Relaxed surfaces of Al5Te3Sb3 (Cm)

Miller indices refer to the conventional cell with roughly a = 7.4 Å, b = 12.9 Å, c = 7.4 Å, beta = 109.5°. A slab's termination, or an adsorbate's site, needn't be the most stable one. Unless it was free, the lattice is the bulk crystal's, which may come from another functional.

A (010) slab with H added as an adsorbate (10 Al, 1 H, 6 Sb and 6 Te atoms, net moment 1 μB), relaxed in r2SCAN+rVV10 with the first 11 atoms held:
23
Lattice="7.4084 0 0 2.482 6.9972 0 0 0 24.961" pbc="T T F"
Te 5.158 1.008 5.321
Sb 2.273 4.338 5.61
Al 4.551 3.246 6.377
Al 9.661 6.86 6.464
Al 1.221 3.44 7.906
Sb 1.607 0.839 8.031
Te 6.166 4.537 8.009
Te 5 0.874 10.014
Al 0.176 0.133 10.123
Sb 2.458 4.443 10.11
Al 4.969 3.532 10.175
Al 1.298 3.531 12.306
Sb 6.212 4.469 12.306
Al 3.859 0.164 12.352
Te 1.27 0.882 12.456
Al 4.899 3.468 14.435
Te 2.503 4.6 14.395
Sb 5.274 0.858 14.484
Al 3.256 0.217 16.018
Sb 6.219 4.637 16.426
Al 1.374 3.719 16.671
Te 1.173 1.144 17.066
H 2.145 4.536 17.783

A (010) slab with H added as an adsorbate (10 Al, 1 H, 6 Sb and 6 Te atoms, net moment 0.7 μB), relaxed in r2SCAN+rVV10 with the first 11 atoms held:
23
Lattice="7.4084 0 0 2.482 6.9972 0 0 0 24.961" pbc="T T F"
Te 5.158 1.008 5.321
Sb 2.273 4.338 5.61
Al 4.551 3.246 6.377
Al 9.661 6.86 6.464
Al 1.221 3.44 7.906
Sb 1.607 0.839 8.031
Te 6.166 4.537 8.009
Te 5 0.874 10.014
Al 0.176 0.133 10.123
Sb 2.458 4.443 10.11
Al 4.969 3.532 10.175
Al 3.84 0.126 12.308
Sb 6.193 4.444 12.336
Te 1.287 0.888 12.425
Al 1.306 3.566 12.364
Sb 5.121 0.901 14.473
H 7.455 2.555 14.456
Te 2.492 4.678 14.457
Al 4.977 3.589 14.606
Al 8.158 3.142 15.777
Al 5.755 6.972 16.093
Sb 6.075 4.471 16.853
Te 1.513 1.259 17.381

A (010) slab with H added as an adsorbate (10 Al, 1 H, 6 Sb and 6 Te atoms, net moment 0.1 μB), relaxed in r2SCAN+rVV10 with the first 11 atoms held:
23
Lattice="7.4084 0 0 2.482 6.9972 0 0 0 24.961" pbc="T T F"
Te 5.158 1.008 5.321
Sb 2.273 4.338 5.61
Al 4.551 3.246 6.377
Al 9.661 6.86 6.464
Al 1.221 3.44 7.906
Sb 1.607 0.839 8.031
Te 6.166 4.537 8.009
Te 5 0.874 10.014
Al 0.176 0.133 10.123
Sb 2.458 4.443 10.11
Al 4.969 3.532 10.175
Al 3.734 0.08 12.214
Al 1.328 3.538 12.328
Sb 6.213 4.413 12.369
Te 1.197 0.874 12.478
Sb 4.732 0.988 14.488
Te 2.516 4.453 14.493
H 6.159 0.084 14.64
Al 5.139 3.629 14.717
Al 7.987 3.113 15.753
Al 5.545 6.679 16.077
Te 1.046 0.907 17.017
Sb 6.039 4.333 17.111

A (010) slab with H added as an adsorbate (10 Al, 1 H, 6 Sb and 6 Te atoms, net moment 1 μB), relaxed in r2SCAN+rVV10 with the first 11 atoms held:
23
Lattice="7.4084 0 0 2.482 6.9972 0 0 0 24.961" pbc="T T F"
Te 5.158 1.008 5.321
Sb 2.273 4.338 5.61
Al 4.551 3.246 6.377
Al 9.661 6.86 6.464
Al 1.221 3.44 7.906
Sb 1.607 0.839 8.031
Te 6.166 4.537 8.009
Te 5 0.874 10.014
Al 0.176 0.133 10.123
Sb 2.458 4.443 10.11
Al 4.969 3.532 10.175
Al 3.882 0.135 12.345
Al 1.286 3.544 12.304
Sb 6.184 4.451 12.327
Te 1.299 0.88 12.464
Al 4.817 3.488 14.44
Sb 5.281 0.889 14.472
Te 2.371 4.516 14.504
Al 8.054 2.677 15.544
Al 3.34 0.061 16.003
Sb 6.213 4.477 16.515
Te 1.521 1.105 17.412
H 5.202 3.916 17.762

A (010) slab with H added as an adsorbate (10 Al, 1 H, 6 Sb and 6 Te atoms, net moment 0.1 μB), relaxed in r2SCAN+rVV10 with the first 11 atoms held:
23
Lattice="7.4084 0 0 2.482 6.9972 0 0 0 24.961" pbc="T T F"
Te 5.158 1.008 5.321
Sb 2.273 4.338 5.61
Al 4.551 3.246 6.377
Al 9.661 6.86 6.464
Al 1.221 3.44 7.906
Sb 1.607 0.839 8.031
Te 6.166 4.537 8.009
Te 5 0.874 10.014
Al 0.176 0.133 10.123
Sb 2.458 4.443 10.11
Al 4.969 3.532 10.175
Al 3.907 0.065 12.332
Al 1.268 3.546 12.29
Sb 6.155 4.397 12.355
Te 1.346 0.89 12.46
H 4.202 2.232 14.357
Sb 5.412 0.731 14.467
Te 2.207 4.687 14.486
Al 4.808 3.815 14.625
Al 7.891 3.022 15.744
Al 5.848 6.698 15.864
Te 1.403 0.945 16.957
Sb 5.904 4.281 16.968

A (010) slab (10 Al, 6 Sb and 6 Te atoms), relaxed in r2SCAN+rVV10 with the first 11 atoms held:
22
Lattice="7.4084 0 0 2.482 6.9972 0 0 0 24.961" pbc="T T F"
Te 5.158 1.008 5.321
Sb 2.273 4.338 5.61
Al 4.551 3.246 6.377
Al 9.661 6.86 6.464
Al 1.221 3.44 7.906
Sb 1.607 0.839 8.031
Te 6.166 4.537 8.009
Te 5 0.874 10.014
Al 0.176 0.133 10.123
Sb 2.458 4.443 10.11
Al 4.969 3.532 10.175
Al 3.884 0.134 12.339
Al 1.266 3.531 12.283
Sb 6.165 4.444 12.348
Te 1.299 0.874 12.444
Sb 5.326 0.824 14.426
Te 2.475 4.525 14.449
Al 4.94 3.423 14.552
Al 5.974 6.848 15.994
Al 8.266 3.239 16.084
Sb 5.987 4.324 16.85
Te 1.473 1.002 17.138
